Relaxed surfaces of Y2Bi2RhNi (P-4m2)

Miller indices refer to the conventional cell with roughly a = 4.6 Å, c = 6.6 Å. A slab's termination, or an adsorbate's site, needn't be the most stable one. Unless it was free, the lattice is the bulk crystal's, which may come from another functional.

A (001) slab (8 Bi, 4 Ni, 4 Rh and 8 Y atoms), relaxed in r2SCAN:
24
Lattice="6.5433 0 0 0 6.5433 0 0 0 28.434" pbc="T T F"
Rh 0 0 7.993
Bi 4.85 1.694 9.305
Bi 1.694 4.85 9.305
Y 1.588 1.588 9.358
Y 4.955 4.955 9.358
Ni 3.272 0 10.909
Ni 0 3.272 10.909
Bi 1.637 1.637 12.542
Bi 4.906 4.906 12.542
Y 4.91 1.633 12.563
Y 1.633 4.91 12.563
Rh 0 0 14.22
Rh 3.272 3.272 14.214
Y 1.639 1.639 15.871
Bi 4.909 1.634 15.892
Bi 1.634 4.909 15.892
Y 4.905 4.905 15.871
Ni 3.272 0 17.525
Ni 0 3.272 17.525
Bi 1.578 1.578 19.129
Y 4.86 1.683 19.076
Y 1.683 4.86 19.076
Bi 4.965 4.965 19.129
Rh 3.272 3.272 20.441

A (001) slab (4 Bi, 2 Ni, 2 Rh and 4 Y atoms), relaxed in r2SCAN with the first 6 atoms held:
12
Lattice="4.6268 0 0 0 4.6268 0 0 0 26.7964" pbc="T T F"
Y 2.313 0 10.942
Bi 0 2.313 10.881
Rh 0 0 12.579
Y 0 2.313 14.217
Bi 2.313 0 14.278
Ni 2.313 2.313 15.863
Bi 2.313 0 7.654
Y 0 2.313 7.743
Ni 2.313 2.313 9.282
Bi 0 2.313 17.447
Y 2.313 0 17.493
Rh 0 0 18.877

A (110) slab (10 Bi, 5 Ni, 5 Rh and 10 Y atoms), relaxed in r2SCAN with the first 16 atoms held:
30
Lattice="6.5433 0 0 0 6.567 0 0 0 31.6582" pbc="T T F"
Y 1.636 1.638 12.557
Bi 4.907 1.698 12.557
Bi 1.636 4.868 12.557
Y 4.907 4.929 12.557
Rh 3.272 0 14.193
Ni 0 3.283 14.193
Y 4.907 1.638 15.829
Bi 1.636 1.698 15.829
Y 1.636 4.929 15.829
Bi 4.907 4.868 15.829
Rh 0 0 17.465
Ni 3.272 3.283 17.465
Y 1.636 1.638 19.101
Bi 4.907 1.698 19.101
Bi 1.636 4.868 19.101
Y 4.907 4.929 19.101
Ni 0 3.283 8.143
Bi 1.683 1.653 9.229
Bi 4.861 4.914 9.229
Y 4.897 1.638 9.362
Y 1.646 4.929 9.362
Rh 0 0 10.904
Ni 3.272 3.283 10.915
Rh 3.272 0 20.773
Ni 0 3.283 20.756
Y 4.956 1.6 22.335
Y 1.587 4.967 22.335
Bi 1.652 1.712 22.386
Bi 4.891 4.855 22.386
Rh 0 0 23.715

A (100) slab (6 Bi, 3 Ni, 3 Rh and 6 Y atoms), relaxed in r2SCAN with the first 6 atoms held:
18
Lattice="4.6268 0 0 0 6.567 0 0 0 26.867" pbc="T T F"
Rh 0 0 12.277
Y 2.313 1.638 12.277
Bi 2.313 4.868 12.277
Bi 0 1.698 14.59
Ni 2.313 3.283 14.59
Y 0 4.929 14.59
Bi 2.313 4.874 7.538
Y 2.313 1.621 7.728
Rh 0 6.503 7.805
Ni 2.313 3.249 9.881
Y 0 4.926 9.941
Bi 0 1.676 9.978
Y 2.313 1.632 16.919
Bi 2.313 4.882 16.876
Rh 0 6.516 16.976
Ni 2.313 3.233 18.997
Y 0 4.954 19.144
Bi 0 1.762 19.329

A (112) slab (10 Bi, 5 Ni, 5 Rh and 10 Y atoms), relaxed in r2SCAN:
30
Lattice="6.5433 0 0 0 9.2704 0 0 0 24.6504" pbc="T T F"
Bi 1.525 2.245 7.594
Bi 1.628 7.074 7.606
Y 4.864 2.373 7.754
Rh 0.067 4.682 7.837
Y 4.909 6.945 7.794
Ni 0.048 0.02 7.928
Rh 3.309 2.36 9.933
Y 1.636 0.008 10.03
Y 1.631 4.689 9.979
Ni 3.316 6.97 9.962
Bi 4.889 9.267 9.986
Bi 4.913 4.69 10.073
Rh 6.522 0.034 12.325
Y 4.909 2.342 12.317
Bi 1.639 2.405 12.34
Ni 6.52 4.669 12.325
Bi 1.639 6.932 12.311
Y 4.909 6.996 12.334
Y 1.636 0.059 14.621
Bi 4.913 4.648 14.578
Bi 4.889 0.07 14.665
Ni 3.316 2.367 14.688
Y 1.631 4.648 14.672
Rh 3.309 6.977 14.717
Ni 0.048 0.047 16.722
Rh 0.067 4.656 16.814
Y 4.909 2.393 16.856
Y 4.864 6.965 16.897
Bi 1.628 2.264 17.044
Bi 1.525 7.093 17.056

A (113) slab (24 Bi, 12 Ni, 12 Rh and 24 Y atoms), relaxed in r2SCAN:
72
Lattice="6.5433 0 0 0 23.6185 0 0 0 26.2159" pbc="T T F"
Rh 6.474 0.246 7.885
Bi 1.63 2.395 8.053
Bi 5.008 14.16 8.093
Y 4.913 2.279 8.241
Y 1.739 14.043 8.332
Ni 0.072 4.522 8.796
Ni 3.328 16.306 8.835
Bi 1.522 6.755 8.884
Bi 4.849 18.532 8.88
Y 4.861 6.845 9.091
Y 1.631 18.63 9.103
Rh 0.034 9.031 9.606
Rh 3.351 20.83 9.606
Bi 1.617 11.363 9.913
Y 4.87 11.428 9.898
Y 1.596 23.224 9.908
Bi 4.852 23.174 9.963
Ni 3.272 1.801 10.359
Ni 0.026 13.6 10.377
Bi 4.886 4.091 10.83
Y 1.634 4.103 10.852
Bi 1.626 15.879 10.851
Y 4.92 15.89 10.86
Rh 3.305 6.409 11.242
Rh 0.061 18.198 11.252
Y 1.604 8.639 11.715
Y 4.887 20.41 11.724
Bi 4.888 8.711 11.785
Bi 1.628 20.515 11.795
Ni 3.286 10.926 12.151
Ni 6.52 22.737 12.163
Bi 1.635 1.352 12.607
Bi 4.91 13.141 12.616
Y 4.908 1.366 12.65
Y 1.637 13.145 12.661
Rh 6.524 3.668 13.102
Rh 3.253 15.445 13.114
Bi 1.638 5.972 13.6
Y 4.909 5.968 13.555
Y 1.636 17.747 13.566
Bi 4.907 17.761 13.609
Ni 0.014 8.187 14.065
Ni 3.248 19.994 14.053
Bi 1.616 10.402 14.431
Bi 4.9 22.217 14.421
Y 4.876 10.474 14.501
Y 1.615 22.321 14.492
Rh 3.333 0.915 14.964
Rh 0.033 12.704 14.974
Y 1.649 3.223 15.356
Bi 4.897 3.234 15.364
Bi 1.614 15.021 15.386
Y 4.905 15.01 15.364
Ni 3.298 5.512 15.839
Ni 0 17.312 15.857
Y 1.598 7.684 16.318
Bi 4.888 7.75 16.303
Y 4.867 19.507 16.308
Bi 1.58 19.557 16.253
Rh 3.305 10.082 16.61
Rh 0.08 21.901 16.61
Y 4.902 0.482 17.113
Y 1.59 12.268 17.125
Bi 1.577 0.581 17.336
Bi 4.794 12.358 17.332
Ni 0.057 2.807 17.381
Ni 3.344 14.591 17.42
Y 5.011 5.07 17.884
Y 1.642 16.834 17.974
Bi 1.736 4.953 18.123
Bi 4.902 16.718 18.163
Rh 3.202 18.867 18.331
